Relaxed structures from a DFT study of AlCl3 adsorbed on TiN(111), with a full layer of F in the places of the next N

They can include metastable forms and reference structures, such as a clean host or a free molecule. Learned potentials proposed many of the starting structures, and made any amorphous part.

A slab (AlCl3F12N36O12Ti48), relaxed in rev-vdW-DF2 with the first 48 atoms held:
112
Lattice="10.362 0 0 -5.181 8.9737 0 0 0 30.042" pbc="T T F"
O 1.727 0 5.007
O 6.908 0 5.007
O -0.863 1.496 5.007
O 4.317 1.496 5.007
O 1.727 2.991 5.007
O 6.908 2.991 5.007
O -0.863 4.487 5.007
O 4.317 4.487 5.007
O -3.454 5.982 5.007
O 1.727 5.982 5.007
O -0.863 7.479 5.007
O 4.317 7.479 5.007
Ti 3.454 0 5.958
Ti 8.635 0 5.958
Ti 0.863 1.496 5.958
Ti 6.045 1.496 5.958
Ti -1.727 2.991 5.958
Ti 3.454 2.991 5.958
Ti 0.863 4.487 5.958
Ti 6.045 4.487 5.958
Ti -1.727 5.982 5.958
Ti 3.454 5.982 5.958
Ti -4.317 7.479 5.958
Ti 0.863 7.479 5.958
N 0 0 7.18
N 5.181 0 7.18
N 2.591 1.496 7.18
N 7.772 1.496 7.18
N 0 2.991 7.18
N 5.181 2.991 7.18
N -2.591 4.487 7.18
N 2.591 4.487 7.18
N 0 5.982 7.18
N 5.181 5.982 7.18
N -2.591 7.479 7.18
N 2.591 7.479 7.18
Ti 1.727 0 8.401
Ti 6.908 0 8.401
Ti -0.863 1.496 8.401
Ti 4.317 1.496 8.401
Ti 1.727 2.991 8.401
Ti 6.908 2.991 8.401
Ti -0.863 4.487 8.401
Ti 4.317 4.487 8.401
Ti -3.454 5.982 8.401
Ti 1.727 5.982 8.401
Ti -0.863 7.479 8.401
Ti 4.317 7.479 8.401
N 3.456 0.004 9.649
N 8.642 0.002 9.639
N 0.868 1.49 9.632
N 6.043 1.499 9.639
N -1.725 2.996 9.646
N 3.458 2.991 9.64
N 0.861 4.493 9.638
N 6.049 4.495 9.633
N -1.722 5.982 9.641
N 3.457 5.987 9.645
N 0.856 7.479 9.631
N 6.041 7.482 9.64
Ti 0.009 0.012 10.898
Ti 2.58 1.504 10.896
Ti 7.766 1.487 10.884
Ti 0.021 2.98 10.863
Ti 5.192 3.01 10.864
Ti 2.584 4.476 10.883
Ti 7.761 4.497 10.895
Ti 0.006 5.995 10.898
Ti 5.194 5.979 10.894
Ti -2.599 7.466 10.86
Ti 2.571 7.491 10.861
Ti 0.013 8.97 10.894
N 1.723 0.004 12.112
N 6.905 0 12.056
N -0.856 1.489 12.097
N 4.316 1.492 12.131
N 1.727 2.987 12.059
N 6.903 2.999 12.1
N -0.866 4.502 12.128
N 4.325 4.486 12.1
N -3.452 5.987 12.071
N 1.716 5.985 12.093
N -0.856 7.476 12.111
N 4.333 7.483 12.127
Ti 8.582 0.013 13.19
Ti 0.872 1.542 13.195
Ti 6.091 1.479 13.189
Ti 3.415 3.02 13.189
Ti 8.635 2.964 13.188
Ti 0.903 4.448 13.194
Ti 6.058 4.512 13.195
Ti -1.782 6.034 13.239
Ti 3.425 5.97 13.184
Ti -4.246 7.455 13.24
Ti 0.904 7.509 13.192
Ti -1.752 8.925 13.234
F 5.208 0.028 14.445
F 10.33 0.024 14.395
F 2.603 1.529 14.447
F 5.181 2.991 14.399
F 7.783 4.437 14.436
F 0.045 5.977 14.375
F 5.122 5.977 14.43
F 7.78 1.504 14.488
F -0.012 3.001 14.459
F 2.598 4.499 14.486
F 2.61 7.475 14.463
Cl -2.592 7.467 15.132
F -1.047 5.256 16.94
Cl 6.144 5.187 17.446
Al -2.349 6.125 17.476
Cl -2.016 7.821 18.644

A slab (AlCl3F12N36O12Ti48), relaxed in vdW-DF2 with the first 48 atoms held:
112
Lattice="10.6041 0 0 -5.3021 9.1834 0 0 0 30.744" pbc="T T F"
O 1.768 0 5.124
O 7.069 0 5.124
O -0.883 1.531 5.124
O 4.418 1.531 5.124
O 1.768 3.061 5.124
O 7.069 3.061 5.124
O -0.883 4.592 5.124
O 4.418 4.592 5.124
O -3.535 6.122 5.124
O 1.768 6.122 5.124
O -0.883 7.653 5.124
O 4.418 7.653 5.124
Ti 3.534 0 6.098
Ti 8.837 0 6.098
Ti 0.883 1.531 6.098
Ti 6.186 1.531 6.098
Ti -1.768 3.061 6.098
Ti 3.534 3.061 6.098
Ti 0.883 4.592 6.098
Ti 6.186 4.592 6.098
Ti -1.768 6.122 6.098
Ti 3.534 6.122 6.098
Ti -4.418 7.653 6.098
Ti 0.883 7.653 6.098
N 0 0 7.348
N 5.302 0 7.348
N 2.651 1.531 7.348
N 7.953 1.531 7.348
N 0 3.061 7.348
N 5.302 3.061 7.348
N -2.651 4.592 7.348
N 2.651 4.592 7.348
N 0 6.122 7.348
N 5.302 6.122 7.348
N -2.651 7.653 7.348
N 2.651 7.653 7.348
Ti 1.768 0 8.597
Ti 7.069 0 8.597
Ti -0.883 1.531 8.597
Ti 4.418 1.531 8.597
Ti 1.768 3.061 8.597
Ti 7.069 3.061 8.597
Ti -0.883 4.592 8.597
Ti 4.418 4.592 8.597
Ti -3.535 6.122 8.597
Ti 1.768 6.122 8.597
Ti -0.883 7.653 8.597
Ti 4.418 7.653 8.597
N 3.538 0.006 9.864
N 8.842 0.007 9.86
N 0.894 1.518 9.86
N 6.191 1.526 9.859
N 3.528 3.063 9.859
N 8.831 3.065 9.86
N 0.887 4.599 9.86
N 6.194 4.607 9.86
N -1.763 6.118 9.863
N 3.54 6.118 9.859
N 0.868 7.655 9.858
N 6.179 7.655 9.863
Ti 0.006 3.052 11.031
Ti 5.306 3.069 11.03
Ti -2.653 7.651 11.039
Ti 2.64 7.654 11.028
Ti 0 0.002 11.171
Ti 5.305 0.006 11.169
Ti 2.653 1.536 11.17
Ti 7.954 1.533 11.165
Ti -2.648 4.593 11.171
Ti 2.652 4.592 11.165
Ti 0.002 6.123 11.171
Ti 5.301 6.126 11.169
N 1.764 0.008 12.393
N 7.062 0.014 12.372
N 4.405 1.507 12.39
N 9.717 1.521 12.371
N 1.781 3.06 12.375
N 7.085 3.063 12.375
N -0.897 4.616 12.392
N 4.41 4.606 12.374
N 1.76 6.113 12.367
N 7.066 6.116 12.388
N -0.872 7.655 12.391
N 4.447 7.653 12.391
Ti 0.84 1.607 13.502
Ti 6.151 1.605 13.495
Ti -1.682 3.054 13.499
Ti 3.614 3.067 13.495
Ti 0.85 4.522 13.5
Ti 6.14 4.518 13.502
Ti 3.484 6.194 13.496
Ti 0.979 7.654 13.501
Ti 3.491 9.12 13.495
Ti -1.828 6.231 13.563
Ti -4.293 7.65 13.568
Ti -1.825 9.077 13.567
F 5.341 0.02 14.715
F 10.571 0.022 14.716
F 7.954 1.532 14.718
F 2.651 1.569 14.717
F 2.654 4.595 14.717
F 7.946 4.553 14.702
F 0.045 6.119 14.7
F 5.26 6.107 14.707
F 0.003 3.064 14.845
F 5.297 3.056 14.844
F 2.662 7.66 14.851
Cl -2.653 7.638 15.531
F -1.098 5.017 17.177
Cl 6.317 4.95 17.732
Al -2.376 5.802 17.897
Cl -1.975 7.367 19.228
